Relaxed crystal structures

H5IO6 (P21/c), relaxed in r2SCAN+rVV10:
{"group": "P2_1/c", "cell": {"a": 4.888, "b": 18.227, "c": 5.556, "beta": 120.21}, "sites": [["H", "4e", 0.0106, 0.2401, 0.2315], ["H", "4e", 0.1459, 0.0583, 0.1446], ["H", "4e", 0.3428, 0.4998, 0.157], ["H", "4e", 0.3987, 0.1338, 0.8755], ["H", "4e", 0.4546, 0.6907, 0.0174], ["I", "4e", 0.139, 0.6211, 0.1661], ["O", "4e", 0.0824, 0.5655, 0.4257], ["O", "4e", 0.1356, 0.1977, 0.345], ["O", "4e", 0.1945, 0.0804, 0.6337], ["O", "4e", 0.2248, 0.6808, 0.9283], ["O", "4e", 0.4372, 0.5504, 0.1877], ["O", "4e", 0.4776, 0.6698, 0.4663]]}

(CH7N4)(N2SO2F5) (P-1), relaxed in r2SCAN+rVV10:
{"group": "P-1", "cell": {"a": 6.818, "b": 7.579, "c": 8.347, "alpha": 94.46, "beta": 106.92, "gamma": 96.51}, "sites": [["C", "2i", 0.1637, 0.3629, 0.0524], ["H", "2i", 0.0423, 0.8143, 0.8895], ["H", "2i", 0.0501, 0.8344, 0.1005], ["H", "2i", 0.1581, 0.3793, 0.8096], ["H", "2i", 0.1955, 0.393, 0.3066], ["H", "2i", 0.329, 0.5434, 0.965], ["H", "2i", 0.3464, 0.6916, 0.3059], ["H", "2i", 0.5292, 0.5647, 0.3181], ["O", "2i", 0.0707, 0.7551, 0.3767], ["O", "2i", 0.1592, 0.3681, 0.5178], ["N", "2i", 0.0122, 0.7255, 0.5013], ["N", "2i", 0.0236, 0.2158, 0.0201], ["N", "2i", 0.1152, 0.7855, 0.6592], ["N", "2i", 0.2299, 0.428, 0.932], ["N", "2i", 0.2414, 0.4415, 0.2103], ["N", "2i", 0.3922, 0.5922, 0.2428], ["S", "2i", 0.3587, 0.897, 0.708], ["F", "2i", 0.3027, 0.0379, 0.8344], ["F", "2i", 0.3123, 0.0284, 0.566], ["F", "2i", 0.4285, 0.7771, 0.8602], ["F", "2i", 0.4373, 0.7608, 0.5913], ["F", "2i", 0.408, 0.9998, 0.2276]]}

Rb2Mg(H2P2O7)2·2H2O (P-1), relaxed in r2SCAN+rVV10:
{"group": "P-1", "cell": {"a": 6.855, "b": 7.293, "c": 7.709, "alpha": 81.06, "beta": 69.2, "gamma": 85.15}, "sites": [["Rb", "2i", 0.404, 0.7797, 0.2098], ["Mg", "1a", 0, 0, 0], ["H", "2i", 0.1145, 0.1939, 0.6513], ["H", "2i", 0.1197, 0.3285, 0.7924], ["H", "2i", 0.243, 0.4654, 0.0462], ["H", "2i", 0.4068, 0.2302, 0.4274], ["P", "2i", 0.1472, 0.2308, 0.2638], ["P", "2i", 0.2728, 0.6961, 0.74], ["O", "2i", 0.0541, 0.2184, 0.7816], ["O", "2i", 0.0987, 0.7269, 0.6398], ["O", "2i", 0.1817, 0.1139, 0.111], ["O", "2i", 0.2208, 0.1473, 0.4215], ["O", "2i", 0.2447, 0.5029, 0.8479], ["O", "2i", 0.2503, 0.4234, 0.1774], ["O", "2i", 0.2597, 0.8504, 0.8517], ["O", "2i", 0.4724, 0.7051, 0.5608]]}

Li2C6H4O8S2·4H2O (P-1), relaxed in r2SCAN+rVV10:
{"group": "P-1", "cell": {"a": 6.196, "b": 7.092, "c": 8.088, "alpha": 72.7, "beta": 69.34, "gamma": 66.55}, "sites": [["Li", "2i", 0.1975, 0.318, 0.0997], ["H", "2i", 0.0928, 0.0071, 0.3101], ["H", "2i", 0.1787, 0.0953, 0.4203], ["H", "2i", 0.2849, 0.6739, 0.8733], ["H", "2i", 0.3489, 0.6967, 0.0837], ["H", "2i", 0.3609, 0.9042, 0.9478], ["H", "2i", 0.4679, 0.2195, 0.3959], ["C", "2i", 0.3409, 0.3938, 0.6075], ["C", "2i", 0.3581, 0.5504, 0.6691], ["C", "2i", 0.4816, 0.3425, 0.4407], ["O", "2i", 0.1084, 0.5684, 0.2243], ["O", "2i", 0.1454, 0.1112, 0.6552], ["O", "2i", 0.2026, 0.0796, 0.2992], ["O", "2i", 0.1996, 0.1686, 0.9173], ["O", "2i", 0.2183, 0.5919, 0.8348], ["O", "2i", 0.4336, 0.751, 0.9633], ["S", "2i", 0.1301, 0.2664, 0.7476]]}

(NH4)4(CO3)(HCO3)2·H2O (Fmm2), relaxed in r2SCAN+rVV10:
{"group": "Fmm2", "cell": {"a": 6.931, "b": 15.744, "c": 10.498}, "sites": [["C", "4a", 0, 0, 0], ["C", "8c", 0, 0.2244, 0.4851], ["H", "8c", 0, 0.0501, 0.455], ["H", "8c", 0, 0.1545, 0.0142], ["H", "16e", 0.163, 0.1696, 0.2842], ["H", "16e", 0.1579, 0.076, 0.2068], ["H", "16e", 0.1655, 0.1452, 0.6739], ["H", "16e", 0.169, 0.0959, 0.8174], ["O", "4a", 0, 0, 0.1228], ["O", "4a", 0, 0, 0.4001], ["O", "8c", 0, 0.0705, 0.9385], ["O", "8c", 0, 0.1518, 0.537], ["O", "8c", 0, 0.2095, 0.0653], ["O", "8c", 0, 0.2387, 0.3668], ["N", "16e", 0.2472, 0.1217, 0.2454]]}
